Relaxed structures: Ta2VRu5

In Ta2VRu5, one V atom in 4 was replaced by Ti or Hf. All runs used one cell of 32 atoms, in which the atoms and the lattice relaxed.

Ta2VRu5 (Pbam), relaxed in HSE06:
{"group": "Pbam", "cell": {"a": 5.32, "b": 10.288, "c": 4.216}, "sites": [["Ru", "2d", 0, 0.5, 0.5], ["Ru", "4g", 0.1689, 0.1051, 0], ["Ru", "4h", 0.1232, 0.7688, 0.5], ["Ta", "4g", 0.151, 0.3586, 0], ["V", "2b", 0, 0, 0.5]]}

Ti substituting for V in Ta2VRu5 (Pbam), 1 in 4, relaxed in r2SCAN:
{"group": "C2/m", "cell": {"a": 10.705, "b": 8.463, "c": 10.349, "beta": 90.28}, "sites": [["Ru", "2c", 0, 0, 0.5], ["Ru", "2d", 0, 0.5, 0.5], ["Ru", "4i", 0.0608, 0.5, 0.7675], ["Ru", "4i", 0.0612, 0, 0.7642], ["Ru", "4i", 0.1892, 0.5, 0.269], ["Ru", "4i", 0.1894, 0, 0.2675], ["Ru", "4i", 0.2479, 0.5, 0.9997], ["Ru", "8j", 0.0856, 0.2534, 0.1073], ["Ru", "8j", 0.1655, 0.2504, 0.6053], ["Ta", "8j", 0.0754, 0.2495, 0.3592], ["Ta", "8j", 0.1735, 0.2498, 0.8592], ["Ti", "2a", 0, 0, 0], ["V", "2b", 0, 0.5, 0], ["V", "4i", 0.2497, 0.5, 0.5003]]}

Ti substituting for V in Ta2VRu5 (Pbam), 1 in 4, relaxed in PBEsol:
{"group": "C2/m", "cell": {"a": 10.666, "b": 8.399, "c": 10.309, "beta": 90.35}, "sites": [["Ru", "2c", 0, 0, 0.5], ["Ru", "2d", 0, 0.5, 0.5], ["Ru", "4i", 0.0585, 0.5, 0.7664], ["Ru", "4i", 0.0588, 0, 0.7632], ["Ru", "4i", 0.1916, 0.5, 0.2678], ["Ru", "4i", 0.1918, 0, 0.2662], ["Ru", "4i", 0.2478, 0.5, 0.9996], ["Ru", "8j", 0.086, 0.2532, 0.1072], ["Ru", "8j", 0.165, 0.2504, 0.6052], ["Ta", "8j", 0.0761, 0.2494, 0.3591], ["Ta", "8j", 0.1729, 0.2498, 0.8591], ["Ti", "2a", 0, 0, 0], ["V", "2b", 0, 0.5, 0], ["V", "4i", 0.2497, 0.5, 0.5003]]}

Ti substituting for V in Ta2VRu5 (Pbam), 1 in 4, relaxed in HSE06:
{"group": "C2/m", "cell": {"a": 10.658, "b": 8.436, "c": 10.308, "beta": 90.23}, "sites": [["Ru", "2c", 0, 0, 0.5], ["Ru", "2d", 0, 0.5, 0.5], ["Ru", "4i", 0.0619, 0.5, 0.768], ["Ru", "4i", 0.0623, 0, 0.7647], ["Ru", "4i", 0.1881, 0.5, 0.2698], ["Ru", "4i", 0.1882, 0, 0.2681], ["Ru", "4i", 0.248, 0.5, 0.9998], ["Ru", "8j", 0.085, 0.2538, 0.1072], ["Ru", "8j", 0.1661, 0.2502, 0.605], ["Ta", "8j", 0.0748, 0.2494, 0.359], ["Ta", "8j", 0.174, 0.2499, 0.8592], ["Ti", "2a", 0, 0, 0], ["V", "2b", 0, 0.5, 0], ["V", "4i", 0.2495, 0.5, 0.5004]]}

Hf substituting for V in Ta2VRu5 (Pbam), 1 in 4, relaxed in r2SCAN:
{"group": "C2/m", "cell": {"a": 10.737, "b": 8.499, "c": 10.383, "beta": 90.43}, "sites": [["Hf", "2a", 0, 0, 0], ["Ru", "2c", 0, 0, 0.5], ["Ru", "2d", 0, 0.5, 0.5], ["Ru", "4i", 0.0617, 0.5, 0.7667], ["Ru", "4i", 0.0632, 0, 0.7584], ["Ru", "4i", 0.1885, 0.5, 0.2711], ["Ru", "4i", 0.1888, 0, 0.2677], ["Ru", "4i", 0.2441, 0.5, 0.999], ["Ru", "8j", 0.0864, 0.2596, 0.1093], ["Ru", "8j", 0.1659, 0.2511, 0.6047], ["Ta", "8j", 0.0748, 0.2491, 0.3598], ["Ta", "8j", 0.1743, 0.2509, 0.8576], ["V", "2b", 0, 0.5, 0], ["V", "4i", 0.2493, 0.5, 0.5002]]}

Hf substituting for V in Ta2VRu5 (Pbam), 1 in 4, relaxed in PBEsol:
{"group": "C2/m", "cell": {"a": 10.698, "b": 8.432, "c": 10.344, "beta": 90.44}, "sites": [["Hf", "2a", 0, 0, 0], ["Ru", "2c", 0, 0, 0.5], ["Ru", "2d", 0, 0.5, 0.5], ["Ru", "4i", 0.0593, 0.5, 0.7655], ["Ru", "4i", 0.0604, 0, 0.7572], ["Ru", "4i", 0.1911, 0.5, 0.2696], ["Ru", "4i", 0.1915, 0, 0.2663], ["Ru", "4i", 0.2437, 0.5, 0.9989], ["Ru", "8j", 0.0869, 0.2595, 0.1092], ["Ru", "8j", 0.1654, 0.2511, 0.6047], ["Ta", "8j", 0.0756, 0.249, 0.3597], ["Ta", "8j", 0.1737, 0.2508, 0.8574], ["V", "2b", 0, 0.5, 0], ["V", "4i", 0.2495, 0.5, 0.5003]]}

Hf substituting for V in Ta2VRu5 (Pbam), 1 in 4, relaxed in HSE06:
{"group": "C2/m", "cell": {"a": 10.691, "b": 8.475, "c": 10.344, "beta": 90.42}, "sites": [["Hf", "2a", 0, 0, 0], ["Ru", "2c", 0, 0, 0.5], ["Ru", "2d", 0, 0.5, 0.5], ["Ru", "4i", 0.0628, 0.5, 0.7672], ["Ru", "4i", 0.0646, 0, 0.7587], ["Ru", "4i", 0.1872, 0.5, 0.272], ["Ru", "4i", 0.1874, 0, 0.2684], ["Ru", "4i", 0.2443, 0.5, 0.9991], ["Ru", "8j", 0.0858, 0.2603, 0.1091], ["Ru", "8j", 0.1665, 0.2508, 0.6043], ["Ta", "8j", 0.0742, 0.2491, 0.3596], ["Ta", "8j", 0.1749, 0.251, 0.8574], ["V", "2b", 0, 0.5, 0], ["V", "4i", 0.249, 0.5, 0.5006]]}
